Relaxed point defects in CeK2O3 (C2/m)

Each is one defect in a periodic cell, named by the atoms that it adds and removes. Nearby atoms may have rearranged, and its site needn't be the most stable one. Unless it was free, the lattice is the bulk crystal's, which may come from another functional.

One Ce vacancy (Ce9K20O30), relaxed in r2SCAN:
59
Lattice="-8.39 0 6.2231 0 10.8143 0 -7.2774 -16.2215 -6.193" pbc="T T T"
O -7.371 -14.514 -4.985
O -6.12 -8.686 -5.033
O -6.817 -5.073 -4.938
O -8.819 -14.46 -4.791
K -11.323 -14.557 -3.176
K -8.346 -9.127 -3.127
K -5.193 -7.109 -3.122
K -8.426 -12.5 -3.027
K -8.352 -5.608 -2.999
K -5.387 -3.713 -3.032
K -5.048 0.167 -2.962
O -13.261 -13.959 -1.491
O -13.303 -10.76 -1.285
O -4.391 -2.062 -1.263
O -10.427 -1.994 -1.313
O -4.352 2.07 -1.277
O -10.63 -8.728 -1.174
O -13.737 -7.45 -1.22
O -7.49 -7.507 -1.185
O -10.157 -5.432 -1.173
O -3.988 -5.359 -1.232
O -7.444 -3.351 -1.234
O -6.981 0.014 -1.22
Ce -12.352 -12.592 -0.293
Ce -3.088 3.644 -0.17
Ce -12.592 -8.975 -0.005
Ce -9.443 -7.232 0.048
K -12.692 -5.296 -0.025
Ce -9.352 -3.633 -0.033
Ce -6.259 -1.784 0.002
K -3.015 0.052 -0.041
Ce -6.251 1.835 0.019
Ce -3.154 7.218 -0.031
K -6.279 -5.432 0.096
K -9.371 0.033 0.099
O -11.346 -3.309 1.056
O -4.918 3.299 1.145
O -2.374 5.394 1.15
O -11.384 -7.494 1.229
O -8.699 -5.41 1.217
O -5.064 -3.299 1.198
O -8.192 -2.123 1.16
O -11.917 -0.055 1.157
O -5.522 0.031 1.196
O -1.98 8.712 1.16
O -8.176 2.117 1.253
K -10.607 -5.301 3.018
K -10.557 -1.811 3.012
K -4.251 5.431 2.967
K -7.38 7.135 3.1
K -4.245 9.125 3.115
K -10.349 1.658 3.182
K -7.246 0.226 3.255
K -7.573 3.72 3.267
O -9.251 -0.461 4.71
O -9.919 3.67 4.749
O -9.629 7.388 4.991
Ce -8.492 9.027 6.051
K -8.401 5.325 6.166
